Relaxed structures: amorphous SiO2/HfO2 with an oxide layer of 75% Al and 25% In

Each slab has the added oxide between SiO2 below and HfO2 above. Learned potentials melted, quenched and relaxed it. DFT then relaxed only its middle, for up to 12 steps.

A slab (Al6Hf24In2O108Si24), relaxed in r2SCAN:
164
Lattice="10.5 0 0 0 10.5 0 0 0 29" pbc="T T F"
O 7.549 8.555 5.281
O 10.416 8.448 5.418
O 9.002 6.321 5.462
O 5.518 10.246 5.625
O 6.22 2.295 5.813
Si 8.935 7.883 5.822
O 3.552 1.296 5.923
O 8.865 1.651 6.006
O 2.268 9.375 6.034
O 2.024 6.709 6.075
O 0.997 1.225 6.151
O 0.493 4.634 6.221
Si 5.123 1.172 6.303
O 8.237 4.099 6.272
Si 1.264 8.144 6.322
Si 6.49 9.203 6.36
Si 7.66 2.62 6.525
Si 9.44 5.14 6.491
Si 2.34 0.419 6.557
Si 1.809 5.321 6.941
Si 10.136 1.412 6.976
O 3.163 4.462 7.243
O 5.609 8.139 7.215
O 8.773 8.165 7.431
O 7.305 10.165 7.408
O 9.89 0.076 7.854
O 5.156 1.197 7.941
O 0.75 8.021 7.871
O 10.246 2.674 8.004
O 9.471 5.821 7.968
O 7.465 2.416 8.129
Si 8.641 9.618 8.133
O 2.434 0.303 8.166
O 1.423 5.681 8.494
O 5.323 3.706 8.641
Si 4.047 4.688 8.635
O 4.529 6.225 8.647
Si 0.167 6.698 8.667
Si 5.025 7.752 8.691
Si 6.013 2.256 8.838
O 3.753 8.69 9.108
Si 2.787 9.948 9.516
Si 10.297 2.655 9.674
O 6.328 7.893 9.657
O 8.664 9.288 9.758
O 1.37 2.853 9.966
O 1.313 9.396 10.011
O 3.362 4.437 10.06
O 10.295 7.284 10.142
O 9.273 3.709 10.309
O 6.122 1.936 10.367
O 9.944 1.237 10.485
Si 10.415 8.847 10.538
O 3.5 0.263 10.711
Si 7.236 8.739 10.657
Si 2.333 3.636 11.005
O 6.384 9.993 11.132
Si 6.185 1 11.671
O 1.404 4.724 11.761
O 7.954 7.94 11.804
O 10.108 9.575 11.919
Si 10.476 0.708 11.966
O 3.126 2.649 12.01
O 1.508 0.89 12.121
Si 3.171 0.934 12.242
In 8.583 3.306 12.179
O 7.471 1.513 12.461
O 4.949 1.309 12.65
O 9.73 1.453 13.19
O 9.639 4.725 13.235
Si 0.743 5.004 13.21
O 7.184 4.247 13.44
Si 7.657 8.133 13.439
O 3.212 10.319 13.467
O 6.161 7.586 13.577
O 0.971 6.545 13.668
O 7.905 9.643 13.875
In 5.554 3.072 14.028
Al 8.281 0.815 14.112
O 8.706 7.101 14.136
O 4.405 5.094 14.177
O 1.483 4.03 14.269
Al 8.152 5.406 14.495
Al 5.251 6.599 14.676
Al 3.079 9.346 14.87
O 7.021 1.81 14.958
O 4.082 7.88 15.308
O 4.025 2.688 15.439
Hf 2.953 4.475 15.445
Hf 0.142 7.056 15.396
O 1.339 8.992 15.398
O 6.636 5.809 15.564
O 9.228 0.807 15.823
O 9.434 5.377 15.805
O 3.655 10.193 16.358
O 1.556 6.025 16.475
O 9.521 8.362 16.487
Hf 0.23 10.232 16.604
Hf 7.562 1.702 16.89
O 4.263 5.593 16.94
Hf 3.607 1.614 17.157
O 7.512 3.76 17.161
O 1.506 1.15 17.323
O 2.502 3.632 17.261
O 7.145 10 17.258
Al 9.03 4.718 17.389
Hf 4.308 8.461 17.413
O 5.646 1.577 17.58
Hf 6.233 5.409 17.621
O 6.093 7.515 17.768
Hf 8.037 8.288 17.888
O 10.158 3.613 18.032
O 8.198 6.139 18.13
Hf 2.599 5.706 18.172
O 2.906 7.601 18.437
O 10.222 9.654 18.471
O 8.223 1.354 18.836
Hf 1.266 2.903 18.832
O 4.604 9.77 18.838
Hf 6.275 0.158 19.098
O 3.421 2.265 19.145
O 5.383 4.546 19.264
O 1.701 4.734 19.664
O 7.776 9.241 19.675
Hf 9.469 0.256 19.839
Al 4.786 3.042 19.954
O 0.551 1.488 20.101
O 5.965 1.76 20.233
O 4.801 3.337 21.799
O 10.054 3.34 21.789
O 4.803 6.834 21.798
O 10.054 6.832 21.789
O 4.807 10.334 21.797
O 10.057 10.332 21.789
O 2.081 3.328 21.991
O 7.328 3.333 21.994
O 2.082 6.828 21.993
O 7.33 6.831 21.994
O 2.084 10.329 21.988
O 7.331 10.331 21.99
Hf 0.972 1.578 22.273
Hf 6.219 1.581 22.282
Hf 0.968 5.079 22.276
Hf 6.216 5.082 22.284
Hf 0.971 8.578 22.273
Hf 6.219 8.582 22.282
Hf 3.552 3.327 23.383
Hf 8.806 3.332 23.376
Hf 3.553 6.827 23.383
Hf 8.807 6.83 23.378
Hf 3.554 10.328 23.38
Hf 8.808 10.33 23.374
O 10.101 1.584 23.743
O 10.1 5.084 23.75
O 10.101 8.58 23.745
O 2.407 1.576 23.804
O 4.849 1.581 23.754
O 7.662 1.581 23.804
O 2.406 5.076 23.806
O 4.847 5.082 23.757
O 7.66 5.081 23.807
O 2.407 8.58 23.804
O 4.849 8.58 23.754
O 7.661 8.583 23.805

A slab (Al6Hf24In2O108Si24), relaxed in r2SCAN:
164
Lattice="10.5 0 0 0 10.5 0 0 0 29" pbc="T T F"
O 5.884 4.93 5.404
O 6.747 2.186 5.49
O 7.482 9.965 5.556
O 4.007 6.961 5.689
O 6.456 7.503 5.702
O 4.28 2.982 5.853
O 2.08 8.963 5.897
O 2.395 1.121 5.972
O 1.597 6.34 6.026
Si 5.82 3.424 6.06
O 1.711 3.65 6.056
Si 5.43 6.338 6.132
Si 7.099 0.85 6.357
Si 2.645 7.499 6.378
O 8.898 7.745 6.415
Si 7.484 8.54 6.368
Si 2.865 2.581 6.493
O 9.919 5.189 6.476
Si 1.023 4.974 6.668
Si 1.762 10.338 6.727
O 0.201 0.15 7.056
O 5.765 0.5 7.256
Si 9.241 6.435 7.305
O 8.332 1.097 7.377
O 6.34 3.605 7.601
O 5.428 6.012 7.747
O 7.07 8.876 7.916
O 7.943 5.783 7.996
O 2.886 7.628 7.983
O 3.097 2.569 8.093
Si 9.657 0.679 8.187
O 2.472 10.2 8.171
O 1.308 4.886 8.27
Si 6.574 5.019 8.384
O 10.321 6.966 8.426
Si 6.027 9.979 8.507
Si 3.154 8.936 8.905
O 10.076 2.051 8.981
Si 2.433 3.792 9.035
O 4.735 9.194 9.035
O 9.331 10.009 9.256
O 3.72 4.477 9.658
O 6.808 0.126 9.781
O 9.87 4.631 9.823
O 6.229 5.014 9.947
Si 10.49 6.144 9.868
Si 10.403 3.132 10.146
O 1.528 3.168 10.216
O 1.509 6.239 10.443
O 2.483 8.706 10.371
Si 8.185 10.022 10.421
Si 4.757 5.29 10.604
O 4.132 6.802 10.627
Si 2.629 7.234 11.033
O 9.655 6.823 11.079
O 7.866 8.607 11.1
O 8.783 0.388 11.609
O 9.804 2.772 11.586
Si 8.396 7.33 11.925
O 4.742 4.881 12.119
O 7.124 6.376 12.177
Si 9.061 1.673 12.506
O 2.397 7.261 12.66
O 7.593 2.247 12.92
O 4.903 2.551 13.36
O 8.868 7.527 13.541
Al 4.415 4.188 13.607
O 10.02 1.268 13.717
Si 6.254 1.779 13.698
O 6.107 0.179 13.767
O 2.849 4.968 14.068
Si 2.271 6.517 14.065
In 6.944 6.452 14.168
O 0.816 6.097 14.74
O 5.301 5.094 14.926
Al 10.024 7.384 14.881
O 0.628 8.715 14.851
O 7.822 4.733 15.063
Al 5.52 9.808 15.129
O 5.81 8.007 15.23
Al 0.015 1.541 15.317
O 6.522 2.346 15.26
O 3.093 7.319 15.253
O 3.831 10.238 15.522
O 0.532 3.261 15.553
O 3.282 2.88 15.698
O 1.408 0.635 15.989
Al 6.4 4.122 15.953
Hf 2.139 4.382 15.97
Hf 2.068 9.042 16.048
O 8.928 1.931 16.101
Al 3.095 1.233 16.181
In 9.345 4.16 16.217
O 9.061 6.905 16.292
O 6.459 0.169 16.46
Si 7.372 1.639 16.624
Hf 4.845 6.88 16.709
O 3.567 5.306 17.173
O 6.371 5.516 17.293
O 6.791 3.051 17.381
O 1.192 8.218 17.56
O 3.889 8.312 17.678
O 3.477 1.215 17.875
O 1.292 4.511 17.945
O 6.598 8.04 17.938
O 7.931 0.944 18.083
Hf 8.128 6.684 18.07
O 8.812 4.68 18.159
Hf 6.57 9.928 18.443
Hf 3.152 4.831 19.122
O 4.739 3.422 19.232
Hf 6.604 4.227 19.174
O 10.151 10.055 19.236
O 9.768 6.804 19.252
Hf 0.565 8.382 19.373
Hf 0 4.739 19.458
O 4.417 6.333 19.495
O 4.92 10.135 19.533
Hf 3.911 1.611 19.642
O 10.083 2.819 19.58
Hf 9.092 1.147 19.74
Hf 4.037 8.298 19.697
O 7.271 5.998 19.869
O 2.322 9.372 19.948
O 7.429 2.689 20.032
O 2.404 2.897 19.995
O 1.765 6.131 19.965
O 7.636 9.926 20.045
O 0.599 1.058 21.584
O 5.85 1.055 21.586
O 0.595 4.545 21.594
O 5.846 4.545 21.588
O 0.597 8.044 21.583
O 5.848 8.045 21.581
O 3.123 1.048 21.774
O 8.373 1.051 21.782
O 3.12 4.544 21.788
O 8.371 4.548 21.791
O 3.119 8.042 21.772
O 8.371 8.049 21.779
Hf 2.004 2.795 22.074
Hf 7.255 2.799 22.076
Hf 2.003 6.292 22.073
Hf 7.255 6.297 22.07
Hf 2.008 9.796 22.061
Hf 7.258 9.8 22.069
Hf 4.589 1.045 23.165
Hf 9.843 1.049 23.168
Hf 4.591 4.543 23.171
Hf 9.839 4.547 23.177
Hf 4.588 8.042 23.16
Hf 9.839 8.048 23.166
O 0.631 2.795 23.547
O 5.879 2.797 23.545
O 0.63 6.3 23.544
O 5.879 6.296 23.537
O 0.631 9.8 23.528
O 5.879 9.796 23.532
O 3.44 2.791 23.6
O 8.692 2.798 23.604
O 3.441 6.298 23.596
O 8.69 6.303 23.599
O 3.441 9.793 23.586
O 8.692 9.799 23.597

A slab (Al6Hf24In2O108Si24), relaxed in r2SCAN:
164
Lattice="10.5 0 0 0 10.5 0 0 0 29" pbc="T T F"
O 0.84 8.941 5.397
O 9.098 7.178 5.639
O 5.346 7.885 5.716
O 3.725 9.862 5.66
O 8.989 4.465 5.901
O 6.382 10.398 5.851
O 1.665 0.791 5.963
O 8.192 1.866 6.056
O 2.261 3.598 6.128
O 4.191 5.452 6.092
O 6.791 5.821 6.117
Si 2.143 9.735 6.101
Si 9.937 8.491 6.176
Si 5.168 9.394 6.284
O 8.937 9.77 6.265
Si 8.383 5.905 6.386
Si 5.375 6.476 6.514
Si 7.77 0.373 6.564
Si 1.586 2.216 6.726
Si 9.028 3.075 6.753
O 0.037 2.566 6.932
Si 2.922 4.879 6.92
O 1.899 6.135 7.159
O 2.336 8.826 7.462
O 10.449 7.977 7.63
Si 1.474 7.513 7.938
O 5.347 9.317 7.912
O 8.534 5.994 8.011
O 2.355 1.893 8.112
O 5.153 6.781 8.111
O 7.542 0.557 8.16
O 8.458 3.424 8.251
O 3.437 4.273 8.351
Si 5.214 8.133 9.027
Si 8.52 4.809 9.121
Si 2.932 2.97 9.166
O 1.446 6.907 9.458
Si 7.622 10.078 9.514
O 6.722 8.658 9.674
O 10.048 4.889 9.755
O 9.247 9.978 9.776
O 3.865 8.158 9.899
O 4.169 2.442 10.067
O 1.659 3.167 10.156
Si 0.162 6.307 10.238
O 9.415 7.384 10.184
O 7.454 5.134 10.311
O 1.444 9.432 10.509
O 7.052 0.477 10.758
O 3.899 10.461 10.8
Si 3.007 9.103 10.938
Si 10.442 10.006 10.893
O 0.193 1.076 11.261
Si 3.975 1.461 11.342
Si 1.199 2.332 11.47
Si 6.998 5.83 11.745
O 5.626 6.672 11.707
Si 9.484 7.516 11.822
O 0.296 6.488 11.884
O 2.604 1.795 12.117
O 9.85 9.078 12.139
Si 6.632 0.651 12.278
O 5.257 1.584 12.351
O 8.144 6.837 12.412
O 3.106 8.525 12.428
O 0.527 3.402 12.457
O 6.753 4.595 12.761
O 6.294 9.728 13.053
O 7.622 1.528 13.191
In 4.741 7.665 13.237
O 2.513 4.887 13.694
Si 1.188 3.937 13.834
Hf 6.76 3.128 13.993
O 0.078 4.802 14.627
Si 6.783 9.446 14.621
O 1.709 2.627 14.658
O 8.342 9.582 14.781
O 6.118 7.963 14.914
O 5.175 2.764 15.128
O 3.175 0.103 15.277
O 3.624 7.435 15.264
O 7.793 3.864 15.438
O 5.986 0.081 15.536
Al 4.498 1.194 15.552
In 2.797 5.481 15.568
Al 9.436 4.277 15.807
Al 1.07 1.666 15.921
Al 3.16 9.033 16.009
Al 9.384 9.579 16.16
O 0.374 0.098 16.346
O 10.224 2.788 16.39
O 9.927 7.926 16.38
O 4.436 5.186 16.79
Hf 5.532 7.105 16.927
O 4.521 9.043 17.176
O 4.591 1.53 17.293
O 9.68 5.14 17.352
O 2.084 8.598 17.359
O 7.026 1.919 17.518
O 1.951 1.959 17.476
Hf 5.858 3.611 17.48
O 1.79 5.369 17.467
O 6.797 5.482 17.486
O 8.396 10.251 17.499
O 6.843 8.439 17.639
Hf 6.151 10.459 17.721
Hf 0.47 7.2 17.828
Al 0.654 0.072 18.178
Hf 0.456 3.48 18.168
O 10.264 1.482 18.729
O 4.427 6.998 18.717
O 10.369 9.108 18.709
O 4.393 3.596 18.887
Hf 3.374 1.721 18.961
Hf 3.237 5.347 18.997
Hf 8.248 5.372 18.996
Hf 3.366 8.792 19.022
Hf 8.35 1.854 19.056
Hf 8.394 8.68 19.055
O 9.579 6.905 19.2
O 4.58 10.492 19.254
O 2.026 0.046 19.363
O 7.001 3.601 19.374
O 9.45 3.665 19.397
O 1.961 3.607 19.54
O 1.986 7.06 19.513
O 7.264 0.059 19.57
O 7.174 7.031 19.633
O 3.093 1.808 21.174
O 8.341 1.819 21.165
O 3.095 5.314 21.172
O 8.345 5.305 21.165
O 3.091 8.81 21.173
O 8.339 8.807 21.165
O 0.567 1.812 21.36
O 5.815 1.812 21.36
O 0.57 5.313 21.365
O 5.818 5.311 21.358
O 0.565 8.812 21.359
O 5.814 8.812 21.361
Hf 6.931 0.062 21.648
Hf 6.934 7.062 21.648
Hf 1.684 0.062 21.656
Hf 1.687 3.562 21.656
Hf 6.938 3.562 21.651
Hf 1.686 7.063 21.658
Hf 9.6 1.811 22.749
Hf 9.598 8.81 22.748
Hf 4.353 1.81 22.756
Hf 4.355 5.31 22.754
Hf 9.599 5.309 22.751
Hf 4.349 8.81 22.756
O 3.058 0.06 23.127
O 8.308 0.063 23.113
O 3.064 3.563 23.126
O 8.311 3.563 23.126
O 3.061 7.063 23.129
O 8.309 7.059 23.117
O 0.248 0.061 23.177
O 5.501 0.061 23.18
O 0.252 3.559 23.18
O 5.505 3.561 23.178
O 0.25 7.063 23.181
O 5.503 7.06 23.177

A slab (Al6Hf24In2O108Si24), relaxed in r2SCAN:
164
Lattice="10.5 0 0 0 10.5 0 0 0 29" pbc="T T F"
O 9.739 0.756 5.369
O 1.187 9.284 5.499
O 9.006 8.667 5.697
O 8.738 3.546 5.796
O 8.251 6.157 5.781
Si 10.173 9.781 5.956
O 3.973 8.956 6.098
O 6.047 0.08 6.214
O 2.245 6.961 6.156
Si 9.345 2.083 6.28
O 5.645 2.652 6.306
O 3.972 4.904 6.305
O 6.487 8.022 6.367
Si 2.411 8.58 6.371
Si 8.047 7.609 6.494
Si 8.325 4.835 6.718
O 3.032 2.526 6.824
Si 5.438 9.182 6.774
O 0.265 2.458 6.946
Si 4.377 3.445 6.937
Si 6.451 1.424 7.018
O 8.058 1.578 7.14
Si 2.793 5.747 7.084
Si 1.647 2.975 7.578
O 1.712 4.614 7.556
O 6.914 4.845 7.565
O 10.213 9.863 7.577
O 9.506 5.06 7.83
O 2.159 9.079 7.907
O 8.411 7.379 8.103
O 3.34 6.514 8.397
O 5.422 9.258 8.417
O 4.755 3.789 8.498
O 0.404 7.352 8.5
Si 0.667 8.96 8.52
O 5.941 1.275 8.551
Si 9.608 6.411 8.729
Si 6.05 4.673 8.946
O 1.731 2.239 9.008
O 5.686 6.302 9.38
Si 6.206 10.339 9.369
O 7.819 10.067 9.506
Si 4.129 6.749 9.768
O 9.749 1.295 9.866
O 0.061 9.387 9.98
Si 0.579 2.16 10.181
O 6.898 4.292 10.232
O 3.861 8.285 10.19
O 10.47 3.647 10.32
O 9.433 6.083 10.296
Si 9.23 10.327 10.295
O 5.582 10.116 10.855
O 3.835 5.903 11.087
Si 10.123 4.896 11.245
In 7.209 6.033 11.32
Si 4.319 9.223 11.426
O 1.236 1.557 11.514
O 3.166 10.289 11.752
O 8.918 10.156 11.884
O 0.894 5.307 12.048
O 8.739 4.697 12.134
O 7.805 7.793 12.253
Si 1.982 0.55 12.522
Al 4.36 6.419 12.656
O 4.596 8.218 12.69
O 5.991 5.853 13.023
Si 8.313 9.112 12.975
O 7.971 2.306 13.116
O 0.995 9.95 13.153
O 5.236 1.741 13.252
Si 8.615 3.701 13.444
Al 1.557 5.697 13.583
O 2.589 1.467 13.713
O 3.295 5.505 13.692
O 1.071 7.32 13.689
O 7.132 9.991 13.846
Al 6.795 1.327 13.861
O 10.154 3.625 13.874
Si 0.599 8.754 14.165
O 9.418 8.804 14.202
Si 4.075 1.534 14.329
O 7.902 4.62 14.637
Al 6.572 5.814 14.685
O 4.465 0.14 15.089
O 1.578 4.752 15.205
Al 3.398 4.52 15.256
O 4.079 2.836 15.372
O 7.039 7.396 15.447
Hf 5.792 9.214 15.396
O 5.028 5.423 15.511
O 6.749 1.629 15.649
O 1.212 8.988 15.633
Hf 10.113 4.294 15.751
O 4.266 8.058 15.982
O 9.287 2.562 16.238
O 9.754 6.236 16.271
Al 2.64 8.697 16.55
Hf 8.742 7.855 16.724
Hf 5.673 2.855 17.023
Hf 8.316 1.149 17.078
O 6.641 9.6 17.132
O 9.28 9.809 17.071
O 3.42 4.65 17.306
Hf 4.465 6.405 17.257
O 6.364 4.725 17.478
O 2.569 7.163 17.502
O 2.997 10.109 17.461
O 0.301 4.189 17.673
In 0.859 6.175 18.112
O 6.974 2.052 18.182
O 4.24 2.227 18.333
O 10.348 7.911 18.279
O 7.786 7.281 18.373
O 9.748 1.365 18.659
O 5.407 7.253 18.796
Hf 10.152 9.739 19.012
Hf 3.193 0.552 19.067
Hf 6.503 8.963 19.117
Hf 3.238 3.816 19.189
Hf 6.896 5.551 19.155
O 1.833 2.284 19.306
Hf 10.459 3.101 19.284
O 4.967 10.15 19.648
O 8.605 4.693 19.651
O 4.952 4.816 19.697
O 1.531 4.896 19.694
O 8.273 9.845 19.678
O 1.47 10.157 19.713
O 3.243 3.498 21.341
O 6.731 3.495 21.344
O 10.218 3.497 21.338
O 3.253 8.749 21.334
O 6.743 8.746 21.339
O 10.233 8.748 21.336
O 3.238 0.777 21.527
O 6.737 0.777 21.536
O 10.234 0.775 21.529
O 3.241 6.024 21.537
O 6.737 6.026 21.542
O 10.235 6.023 21.536
Hf 1.486 4.917 21.821
Hf 4.988 4.911 21.83
Hf 8.483 4.911 21.827
Hf 1.487 10.166 21.814
Hf 4.989 10.162 21.817
Hf 8.484 10.161 21.82
Hf 3.235 2.247 22.922
Hf 6.733 2.248 22.929
Hf 10.23 2.248 22.921
Hf 3.244 7.502 22.921
Hf 6.741 7.502 22.928
Hf 10.239 7.5 22.922
O 1.484 1.107 23.339
O 4.98 1.102 23.345
O 8.485 1.102 23.347
O 1.477 3.547 23.288
O 4.982 3.545 23.306
O 8.476 3.545 23.305
O 1.49 6.36 23.345
O 1.494 8.8 23.285
O 4.994 8.799 23.297
O 8.489 8.797 23.299
O 4.988 6.356 23.353
O 8.492 6.355 23.351

A slab (Al6Hf24In2O108Si24), relaxed in r2SCAN:
164
Lattice="10.5 0 0 0 10.5 0 0 0 28" pbc="T T F"
O 0.157 7.94 5.142
O 8.508 2.124 5.174
O 2.84 7.321 5.224
O 8 7.351 5.185
O 0.565 1.267 5.329
O 2.162 9.77 5.338
O 5.884 2.443 5.414
O 5.411 6.386 5.389
O 3.276 1.653 5.545
O 7.429 4.682 5.542
O 9.048 9.944 5.54
Si 1.643 8.293 5.721
Si 9.534 1 5.807
Si 7.337 3.072 5.848
Si 9.2 8.319 5.791
Si 6.974 6.236 5.861
Si 1.981 0.748 5.954
Si 3.934 6.487 6.083
O 3.195 5.057 6.309
Si 4.66 1.943 6.363
O 4.979 0.571 7.179
O 1.437 8.235 7.318
O 9.583 1.3 7.411
O 9.196 7.953 7.394
O 7.467 2.858 7.456
O 4.41 3.12 7.453
O 7.012 6.582 7.462
O 4.149 7.168 7.525
O 1.915 0.639 7.599
Si 3.121 4.091 7.596
O 1.792 3.168 7.728
O 7.395 0.229 8.026
Si 8.22 1.629 8.214
Si 5.835 0.018 8.432
Si 8.152 7.243 8.422
Si 1.863 1.843 8.691
O 5.528 8.984 8.785
O 3.186 4.985 8.895
Si 1.637 8.245 8.883
Si 4.496 7.757 8.969
O 8.797 5.977 9.295
O 1.158 6.804 9.462
O 3.137 8.471 9.456
O 3.149 1.883 9.62
O 7.837 8.317 9.586
O 0.79 9.382 9.638
O 5.548 1.101 9.674
O 0.622 1.759 9.737
O 8.433 2.046 9.739
O 4.904 6.531 9.998
Si 3.976 5.178 10.268
Si 4.495 2.084 10.491
O 4.754 3.771 10.566
Si 8.924 5.622 10.89
Si 1.352 6.46 11.031
Si 8.153 8.407 11.184
Si 0.626 9.298 11.25
Si 8.316 2.542 11.257
O 8.267 4.171 11.26
O 2.743 5.626 11.285
Si 0.719 1.746 11.356
O 0.013 5.584 11.407
O 9.57 9.1 11.494
O 8.166 6.841 11.673
O 1.368 7.923 11.825
O 1.099 0.229 11.854
O 1.595 2.952 11.864
O 7.156 9.46 11.86
O 4.276 1.613 11.988
O 7.186 1.673 12.011
O 9.72 2.098 12.047
Si 7.204 0.25 12.882
Al 1.57 4.021 13.23
Al 4.028 2.143 13.607
O 8.568 0.421 13.799
O 5.993 10.415 13.838
O 3.123 3.566 13.877
O 1.946 5.652 13.869
Al 9.619 2.237 14.117
O 9.48 7.938 14.191
O 0.243 3.652 14.306
O 5.474 2.464 14.539
O 8.174 3.131 14.468
In 1.098 7.269 14.72
O 3.602 0.804 14.831
O 0.326 1.115 14.794
O 1.12 9.275 14.865
O 4.898 5.207 15.05
Al 3.161 4.946 15.13
Hf 9.644 9.78 15.133
Al 5.403 0.717 15.229
Hf 6.631 3.93 15.307
O 7.368 5.98 15.35
Al 8.77 6.996 15.518
Hf 1.933 0.399 15.888
O 10.216 6.093 15.913
In 5.517 6.947 15.904
O 2.783 6.591 16.144
O 2.366 3.795 16.322
Hf 0.354 4.292 16.352
O 5.616 8.863 16.477
O 6.368 1.045 16.578
O 8.869 8.411 16.594
O 10.013 0.111 16.967
O 9.657 2.936 16.961
O 6.27 3.701 17.25
O 2.372 9.325 17.151
O 2.494 1.413 17.594
O 6.008 6.531 17.935
O 1.231 5.136 18.09
Hf 2.389 6.827 18.136
Hf 6.231 1.463 18.423
Hf 2.529 3.453 18.416
Hf 9.624 1.622 18.47
O 3.733 5.219 18.524
Hf 5.897 8.663 18.47
Hf 9.495 9.106 18.505
O 7.983 0.14 18.62
O 4.806 10.486 18.712
Hf 5.638 4.784 18.758
Hf 2.561 10.252 18.837
O 0.787 7.859 18.949
O 4.491 2.781 19.037
O 4.022 7.935 19.035
O 0.545 0.073 19.132
O 7.813 2.588 19.117
O 0.793 2.691 19.114
O 7.795 8.057 19.099
O 2.528 3.971 20.706
O 6.025 3.978 20.703
O 9.526 3.972 20.701
O 2.529 9.22 20.705
O 6.026 9.227 20.701
O 9.523 9.223 20.702
O 2.526 1.442 20.897
O 6.025 1.45 20.895
O 9.527 1.445 20.897
O 2.525 6.692 20.899
O 6.026 6.7 20.902
O 9.526 6.695 20.892
Hf 0.777 2.559 21.187
Hf 4.275 2.563 21.187
Hf 7.776 2.564 21.184
Hf 0.776 7.809 21.184
Hf 4.274 7.812 21.189
Hf 7.776 7.814 21.185
Hf 2.525 5.223 22.29
Hf 6.025 5.226 22.29
Hf 9.525 5.225 22.284
Hf 2.525 10.473 22.289
Hf 6.025 10.477 22.285
Hf 9.524 10.474 22.287
O 0.775 1.121 22.716
O 4.275 1.122 22.713
O 7.774 1.124 22.71
O 0.775 3.929 22.658
O 4.277 3.931 22.662
O 7.776 3.931 22.658
O 0.773 6.372 22.713
O 4.273 6.372 22.717
O 7.779 6.374 22.712
O 0.774 9.179 22.655
O 4.277 9.181 22.662
O 7.776 9.181 22.66

A slab (Al6Hf24In2O108Si24), relaxed in r2SCAN:
164
Lattice="10.5 0 0 0 10.5 0 0 0 29" pbc="T T F"
O 2.934 7.616 5.238
O 2.021 5.082 5.391
O 2.283 10.496 5.606
O 10.009 3.853 5.757
O 4.697 5.555 5.796
Si 3.159 6.142 5.922
O 1.854 2.555 6.011
O 7.084 4.106 6.012
Si 2.674 8.983 6.12
Si 1.091 3.98 6.19
O 6.705 0.15 6.37
Si 2.622 1.268 6.59
O 4.266 1.364 6.577
Si 8.585 3.684 6.603
O 9.384 10.019 6.567
Si 6.032 5.204 6.686
O 4.204 9.258 6.697
O 8.49 2.088 6.947
O 6.965 6.523 6.939
Si 5.177 0.056 6.977
O 1.292 8.655 6.951
Si 8.154 0.487 7.098
O 9.471 7.399 7.17
Si 10.236 8.835 7.362
O 2.877 6.383 7.509
O 1.141 4.42 7.756
O 8.774 4.814 7.784
Si 8.352 6.4 7.802
O 2.164 1.002 8.149
O 5.543 4.683 8.16
O 5.476 10.496 8.54
Si 2.068 5.465 8.572
O 8.065 0.122 8.676
O 10.206 9.215 8.943
O 4.712 2.446 9.256
Si 4.633 4.056 9.3
O 3.095 4.492 9.338
O 8.429 6.841 9.372
O 1.568 6.692 9.471
Si 1.516 0.556 9.62
Si 9.231 10.242 9.74
Si 5.428 1.075 9.773
O 10.42 0.869 9.901
O 1.948 9.497 10.003
O 6.822 1.608 10.43
Si 1.538 7.957 10.468
O 5.208 4.694 10.685
O 2.165 1.531 10.76
Si 9.354 6.558 10.775
O 9.921 5.138 10.936
O 4.527 0.566 11.049
O 0.073 7.784 11.112
O 8.488 9.699 11.067
O 6.092 8.542 11.543
O 2.738 7.673 11.64
Si 3.385 1.449 11.786
Si 7.261 1.984 11.947
O 8.271 7.112 11.893
O 8.828 2.305 12.045
Si 7.673 8.604 12.011
Si 5.138 4.001 12.129
O 3.933 2.916 12.233
In 4.8 7.339 12.398
O 6.55 3.355 12.476
O 6.769 0.845 12.924
O 0.139 0.878 13.085
O 0.513 3.51 13.114
O 4.999 5.273 13.149
O 2.854 0.734 13.203
Si 9.915 2.332 13.21
Al 2.04 7.583 13.277
O 1.271 6.101 13.448
O 7.747 8.992 13.573
Si 1.4 0.143 13.715
O 1.261 9.064 13.678
Si 0.746 4.771 14.084
O 3.596 7.472 14.166
Al 6.256 0.462 14.475
O 9.286 2.479 14.727
Al 5.792 5.407 14.745
O 6.214 7.094 14.724
O 9.864 5.244 14.915
O 4.877 9.857 14.859
O 5.181 1.827 15.048
Al 7.538 8.466 15.205
O 1.426 0.532 15.333
O 1.688 4.283 15.326
O 6.929 4.297 15.447
O 7.43 10.386 15.677
Hf 3.561 0.662 15.834
O 9.287 8.184 15.81
O 4.535 4.833 15.908
Hf 4.588 8.055 15.852
Hf 8.786 3.828 16.087
Al 10.089 6.616 16.107
In 10.132 10.166 16.212
Hf 5.459 3.092 16.594
O 1.324 6.705 16.588
O 6.407 8.437 16.703
O 3.183 9.296 16.704
Hf 2.68 5.031 16.811
O 3.282 2.489 16.862
O 7.354 2.459 17.061
O 9.098 5.703 17.234
O 4.968 0.833 17.443
O 3.823 6.848 17.504
O 9.844 3.029 17.727
Hf 6.707 10.192 17.682
O 8.848 0.007 17.817
O 0.918 9.871 17.922
Hf 1.961 8.121 18.02
O 6.759 6.377 18.489
Al 3.741 1.955 18.587
O 4.947 3.324 18.617
O 1.934 4.528 18.588
Hf 8.239 2.29 18.832
O 0.024 7.71 18.806
O 5.578 9.103 19.043
Hf 8.701 6.534 19.076
Hf 5.162 7.061 19.347
Hf 0.612 3.298 19.371
Hf 9.927 9.648 19.392
O 7.122 0.711 19.489
O 2.14 1.874 19.455
O 2.985 7.975 19.709
O 8.291 8.489 19.703
O 7.389 3.702 19.904
O 9.643 4.82 19.909
O 9.721 1.458 19.962
O 4.45 1.285 20.075
O 4.567 5.392 20.607
Hf 5.551 3.3 20.722
Hf 5.584 10.253 20.764
O 7.118 6.534 20.999
O 5.057 8.065 21.285
O 1.53 9.874 21.284
O 1.165 3.229 21.409
O 1.383 6.489 21.424
O 9.54 9.849 21.407
Hf 2.741 1.237 21.546
Hf 8.347 1.095 21.698
O 6.437 1.793 21.682
O 3.789 3.056 21.699
Hf 2.684 4.85 21.723
Hf 8.38 4.917 21.664
O 9.426 6.707 21.662
Hf 2.972 8.274 21.733
O 9.035 3.013 21.903
O 3.968 10.198 21.971
Hf 8.043 8.217 22.069
O 7.04 10.01 22.067
O 6.471 4.43 22.443
Hf 5.597 6.294 22.522
O 3.602 6.441 22.784
Hf 0.348 9.947 22.997
Hf 0.172 3.062 23.103
Hf 0.286 6.6 23.122
O 1.56 1.279 23.209
O 9.556 1.097 23.391
O 1.553 4.705 23.432
O 9.576 4.888 23.444
O 1.641 8.325 23.363
O 6.873 7.42 23.474
O 9.614 8.357 23.547
